Relaxed structures from a DFT study of CH3CH adsorbed on Ir(211)

They can include metastable forms and reference structures, such as a clean host or a free molecule. Learned potentials proposed many of the starting structures, and made any amorphous part.

A slab (C2H4Ir72), relaxed in rev-vdW-DF2 with the first 36 atoms held:
78
Lattice="10.5678 0 0 -2.1136 10.3543 0 0 0 25" pbc="T T F"
Ir 9.511 0.863 6
Ir 7.397 2.589 6
Ir 5.284 4.314 6
Ir 3.17 6.04 6
Ir 1.057 7.766 6
Ir -1.057 9.492 6
Ir 3.523 0 6.788
Ir 1.409 1.726 6.788
Ir -0.705 3.451 6.788
Ir 7.75 5.177 6.788
Ir 5.636 6.903 6.788
Ir 3.523 8.629 6.788
Ir 5.988 0.863 7.575
Ir 3.875 2.589 7.575
Ir 1.761 4.314 7.575
Ir -0.352 6.04 7.575
Ir 8.102 7.766 7.575
Ir 5.988 9.492 7.575
Ir 0 0 8.363
Ir 8.454 1.726 8.363
Ir 6.341 3.451 8.363
Ir 4.227 5.177 8.363
Ir 2.114 6.903 8.363
Ir 0 8.629 8.363
Ir 2.466 0.863 9.151
Ir 0.352 2.589 9.151
Ir 8.806 4.314 9.151
Ir 6.693 6.04 9.151
Ir 4.579 7.766 9.151
Ir 2.466 9.492 9.151
Ir 7.045 0 9.938
Ir 4.932 1.726 9.938
Ir 2.818 3.451 9.938
Ir 0.705 5.177 9.938
Ir -1.409 6.903 9.938
Ir 7.045 8.629 9.938
Ir 9.495 0.843 10.719
Ir 7.382 2.57 10.722
Ir 5.268 4.295 10.719
Ir 3.159 6.02 10.716
Ir 1.042 7.748 10.72
Ir -1.074 9.477 10.716
Ir 1.386 1.702 11.457
Ir 9.846 3.424 11.454
Ir 7.726 5.155 11.454
Ir 5.618 6.876 11.457
Ir 3.502 8.598 11.46
Ir 1.384 10.328 11.46
Ir 5.991 0.867 12.256
Ir 3.876 2.596 12.259
Ir 1.77 4.328 12.254
Ir -0.347 6.047 12.257
Ir 8.114 7.777 12.253
Ir 5.996 9.494 12.259
Ir 0 0.002 13.143
Ir 4.229 5.178 13.143
Ir 2.115 6.898 13.131
Ir -0.005 8.63 13.131
Ir 8.456 1.723 13.156
Ir 6.338 3.452 13.156
Ir 2.457 0.851 13.781
Ir 0.34 2.58 13.783
Ir 8.777 4.278 13.76
Ir 6.688 6.026 13.783
Ir 4.57 7.755 13.781
Ir 2.459 9.483 13.781
Ir 4.871 1.657 14.501
Ir 2.75 3.383 14.499
Ir 6.992 8.548 14.499
Ir 4.876 10.281 14.501
Ir 0.625 5.123 14.564
Ir 9.122 6.815 14.563
C -0.07 6.387 16.052
H 0.623 7.233 16.201
H 9.308 4.939 17.174
C -0.57 5.777 17.339
H 0.28 5.413 17.942
H -1.091 6.54 17.944

A slab (C2H4Ir72), relaxed in rev-vdW-DF2 with the first 36 atoms held:
78
Lattice="10.5678 0 0 -2.1136 10.3543 0 0 0 25" pbc="T T F"
Ir 9.511 0.863 6
Ir 7.397 2.589 6
Ir 5.284 4.314 6
Ir 3.17 6.04 6
Ir 1.057 7.766 6
Ir -1.057 9.492 6
Ir 3.523 0 6.788
Ir 1.409 1.726 6.788
Ir -0.705 3.451 6.788
Ir 7.75 5.177 6.788
Ir 5.636 6.903 6.788
Ir 3.523 8.629 6.788
Ir 5.988 0.863 7.575
Ir 3.875 2.589 7.575
Ir 1.761 4.314 7.575
Ir -0.352 6.04 7.575
Ir 8.102 7.766 7.575
Ir 5.988 9.492 7.575
Ir 0 0 8.363
Ir 8.454 1.726 8.363
Ir 6.341 3.451 8.363
Ir 4.227 5.177 8.363
Ir 2.114 6.903 8.363
Ir 0 8.629 8.363
Ir 2.466 0.863 9.151
Ir 0.352 2.589 9.151
Ir 8.806 4.314 9.151
Ir 6.693 6.04 9.151
Ir 4.579 7.766 9.151
Ir 2.466 9.492 9.151
Ir 7.045 0 9.938
Ir 4.932 1.726 9.938
Ir 2.818 3.451 9.938
Ir 0.705 5.177 9.938
Ir -1.409 6.903 9.938
Ir 7.045 8.629 9.938
Ir 9.495 0.843 10.719
Ir 7.382 2.57 10.722
Ir 5.268 4.295 10.719
Ir 3.159 6.02 10.716
Ir 1.042 7.748 10.72
Ir -1.074 9.477 10.716
Ir 1.386 1.702 11.457
Ir 9.846 3.424 11.454
Ir 7.726 5.155 11.454
Ir 5.618 6.876 11.457
Ir 3.502 8.598 11.46
Ir 1.384 10.328 11.46
Ir 5.991 0.867 12.255
Ir 3.876 2.596 12.259
Ir 1.77 4.328 12.254
Ir -0.347 6.047 12.257
Ir 8.114 7.777 12.254
Ir 5.996 9.494 12.259
Ir 0 0.002 13.143
Ir 4.229 5.178 13.143
Ir 2.115 6.898 13.132
Ir -0.005 8.629 13.132
Ir 8.456 1.723 13.156
Ir 6.338 3.452 13.156
Ir 2.457 0.851 13.781
Ir 0.34 2.58 13.783
Ir 8.777 4.278 13.76
Ir 6.687 6.026 13.783
Ir 4.57 7.755 13.781
Ir 2.459 9.483 13.781
Ir 4.871 1.657 14.501
Ir 2.75 3.383 14.499
Ir 6.992 8.548 14.499
Ir 4.876 10.281 14.501
Ir 0.625 5.123 14.564
Ir 9.122 6.814 14.564
C -0.07 6.385 16.053
H 0.622 7.233 16.202
H 9.315 4.931 17.172
C -0.568 5.774 17.339
H 0.282 5.414 17.944
H -1.095 6.533 17.943

A slab (C2H4Ir72), relaxed in rev-vdW-DF2 with the first 36 atoms held:
78
Lattice="10.5678 0 0 -2.1136 10.3543 0 0 0 25" pbc="T T F"
Ir 9.511 0.863 6
Ir 7.397 2.589 6
Ir 5.284 4.314 6
Ir 3.17 6.04 6
Ir 1.057 7.766 6
Ir -1.057 9.492 6
Ir 3.523 0 6.788
Ir 1.409 1.726 6.788
Ir -0.705 3.451 6.788
Ir 7.75 5.177 6.788
Ir 5.636 6.903 6.788
Ir 3.523 8.629 6.788
Ir 5.988 0.863 7.575
Ir 3.875 2.589 7.575
Ir 1.761 4.314 7.575
Ir -0.352 6.04 7.575
Ir 8.102 7.766 7.575
Ir 5.988 9.492 7.575
Ir 0 0 8.363
Ir 8.454 1.726 8.363
Ir 6.341 3.451 8.363
Ir 4.227 5.177 8.363
Ir 2.114 6.903 8.363
Ir 0 8.629 8.363
Ir 2.466 0.863 9.151
Ir 0.352 2.589 9.151
Ir 8.806 4.314 9.151
Ir 6.693 6.04 9.151
Ir 4.579 7.766 9.151
Ir 2.466 9.492 9.151
Ir 7.045 0 9.938
Ir 4.932 1.726 9.938
Ir 2.818 3.451 9.938
Ir 0.705 5.177 9.938
Ir -1.409 6.903 9.938
Ir 7.045 8.629 9.938
Ir 9.495 0.843 10.718
Ir 7.387 2.569 10.716
Ir 5.269 4.295 10.72
Ir 3.153 6.026 10.716
Ir 1.041 7.746 10.718
Ir -1.072 9.473 10.721
Ir 1.386 1.704 11.456
Ir 9.846 3.425 11.457
Ir 7.728 5.146 11.461
Ir 5.61 6.876 11.461
Ir 3.5 8.606 11.457
Ir 1.393 10.328 11.456
Ir 5.998 0.876 12.251
Ir 3.881 2.595 12.261
Ir 1.772 4.327 12.251
Ir -0.343 6.042 12.261
Ir 8.106 7.771 12.256
Ir 5.988 9.501 12.261
Ir 8.458 1.728 13.144
Ir 6.341 3.445 13.134
Ir 4.22 5.176 13.134
Ir 2.115 6.907 13.144
Ir 10.564 0.001 13.153
Ir 0.001 8.625 13.153
Ir 2.434 0.824 13.761
Ir 0.352 2.576 13.782
Ir 8.797 4.304 13.782
Ir 6.688 6.034 13.781
Ir 4.571 7.754 13.782
Ir 2.453 9.489 13.782
Ir 0.653 5.096 14.499
Ir 9.104 6.829 14.501
Ir 6.984 8.56 14.501
Ir 4.863 10.288 14.499
Ir 4.848 1.669 14.573
Ir 2.779 3.359 14.573
C 4.041 2.793 16.116
H 5.425 4.481 16.158
H 3.493 2.122 16.803
C 4.878 3.818 16.843
H 5.612 3.315 17.497
H 4.236 4.443 17.488
